Relaxed structures from a DFT study of interstitial O in amorphous In-Ga oxide (In:Ga = 3:1)

They can include metastable forms and reference structures, such as a clean host or a free molecule. Learned potentials proposed many of the starting structures, and made any amorphous part.

A periodic cell (Ga18In54O109, charge -2), relaxed in HSE06:
181
Lattice="13.3577 0 0 0 13.3577 0 0 0 13.3577" pbc="T T T"
In 1.075 8.715 0.039
Ga 11.665 10.415 0.039
O 8.716 2.171 0.088
In 8.289 6.725 0.071
O 0.145 10.525 0.129
In 13.284 4.69 0.276
O 11.549 8.616 0.415
O 11.644 5.978 0.644
O 8.274 8.728 0.611
O 2.814 10.18 0.648
O 6.384 6.085 0.747
O 11.769 3.098 0.84
Ga 11.548 13.264 0.948
O 10.697 11.595 1.013
O 3.586 2.447 1.057
In 10.162 4.449 1.085
Ga 4.372 9.327 1.249
In 1.376 1.464 1.312
O 13.316 13.225 1.316
In 1.427 11.705 1.384
O 6.497 3.07 1.551
O 1.478 4.55 1.572
In 6.616 11.969 1.556
O 1.234 7.685 1.737
O 5.006 13.226 1.676
In 2.719 6.189 1.784
O 9.335 6.29 1.931
In 8.205 1.996 2.094
In 11.191 7.413 2.104
O 4.142 7.727 2.1
O 5.457 10.38 2.233
Ga 4.83 3.157 2.291
O 10.625 0.612 2.371
Ga 8.301 9.065 2.37
O 7.864 0.043 2.485
O 2.292 0.15 2.836
O 9.527 3.374 2.762
O 4.242 4.857 2.761
In 5.72 6.506 2.753
O 8.06 10.815 2.767
In 11.501 2.494 2.982
In 9.771 12.094 2.97
O 0.271 2.17 3.056
O 0.794 10.538 3.134
O 12.145 4.682 3.307
O 7.013 8.185 3.393
O 9.725 8.398 3.42
In 0.77 4.228 3.49
In 4.252 0.223 3.582
In 0.998 8.367 3.6
O 12.358 7.71 3.802
O 11.155 10.788 3.778
O 4.944 2.17 3.871
O 1.824 6.08 3.894
O 6.95 5.409 4.037
In 8.59 6.63 3.988
In 6.253 10.264 4.165
Ga 7.387 0.141 4.332
Ga 12.873 11.246 4.253
O 5.873 12.477 4.368
In 1.28 0.926 4.544
O 7.589 1.963 4.555
O 12.951 13.013 4.585
O 2.093 3.279 4.807
In 3.375 5.005 4.808
O 8.862 12.595 4.833
O 9.815 5.326 4.949
O 4.688 6.688 4.914
O 4.323 10.051 4.889
O 10.816 2.242 4.958
In 11.884 5.877 5.013
In 10.921 9.136 5.11
In 9.129 3.413 5.333
O 1.924 8.722 5.317
O 3.096 0.014 5.502
Ga 6.037 2.678 5.484
O 7.5 10.219 5.804
O 4.841 4.059 5.922
In 3.86 8.259 5.886
O 12.694 10.232 5.858
In 11.816 0.749 5.97
In 6.288 5.745 6.058
O 10.968 7.348 6.131
In 3.647 11.434 6.145
O 12.902 4.545 6.237
O 7.899 7.168 6.334
Ga 8.838 11.555 6.344
O 0.462 1.481 6.376
O 7.335 3.853 6.44
O 5.69 1.305 6.701
O 9.961 10.12 6.699
In 1.302 3.354 6.799
O 10.555 12.697 6.837
Ga 7.277 8.842 6.996
In 0.82 9.285 6.98
O 2.458 5.178 7.062
O 5.452 8.772 7.18
O 0.09 7.382 7.307
O 9.708 4.269 7.386
In 9.594 6.378 7.362
O 2.128 10.824 7.408
In 3.711 0.818 7.469
O 4.751 12.315 7.606
In 11.673 3.806 7.749
O 7.944 12.471 7.705
O 11.332 1.774 7.763
O 2.868 7.959 7.779
In 11.503 11.078 7.793
O 3.019 2.656 7.86
O 5.347 6.075 7.928
Ga 1.653 6.596 7.854
Ga 6.811 0.552 7.969
In 4.269 4.306 8.002
O 13.149 12.488 8.039
O 8.247 1.706 8.275
In 9.767 0.344 8.53
O 0.191 3.136 8.637
In 7.831 3.702 8.722
O 7.839 8.966 8.721
Ga 1.371 11.854 8.715
O 10.294 7.659 8.828
O 12.818 9.745 8.765
In 13.044 1.048 8.898
In 4.686 7.898 8.934
O 5.766 3.354 9.015
O 2.441 13.327 9.02
In 12.315 7.474 9.118
O 11.805 5.283 9.304
O 9.979 11.488 9.374
In 4.98 11.674 9.518
O 5.927 0.377 9.627
O 8.677 5.457 9.565
O 0.997 6.456 9.585
Ga 8.483 10.463 9.627
O 11.339 0.294 9.857
O 4.384 9.744 9.878
In 0.357 4.498 10.15
In 8.786 7.556 10.266
O 6.887 11.177 10.303
O 1.116 11.307 10.48
O 4.242 6.797 10.613
Ga 13.001 10.19 10.624
In 5.495 2.262 10.718
O 0.422 1.196 10.828
O 7.673 2.821 10.93
In 10.328 4.823 10.878
O 10.528 2.768 10.994
O 2.223 4.514 10.976
O 12.528 8.444 11.038
O 8.991 0.078 11.145
In 2.167 0.122 11.171
O 8.833 9.47 11.162
Ga 10.727 12.586 11.154
In 2.264 6.613 11.347
O 3.966 12.136 11.37
In 7.035 12.875 11.482
O 3.57 1.767 11.554
O 11.604 11.025 11.619
Ga 9.117 1.859 11.678
O 12.446 4.288 11.75
O 10.291 6.756 11.7
O 7.154 7.316 11.688
O 2.114 8.675 11.659
In 3.557 10.11 11.767
In 12.381 2.152 12.114
O 5.27 4.049 12.1
In 5.297 6.256 12.301
In 7.125 9.525 12.335
O 6.109 1.074 12.438
Ga 11.919 7.279 12.444
O 11.265 0.444 12.595
In 3.035 3.604 12.633
O 0.395 6.669 12.618
O 8.843 4.794 12.842
O 5.115 9.136 12.886
In 7.106 3.539 12.958
O 7.124 11.509 13.032
O 0.97 2.73 13.09
O 3.33 5.83 13.135
In 4.27 0.641 13.306
O 2.292 13.249 13.345
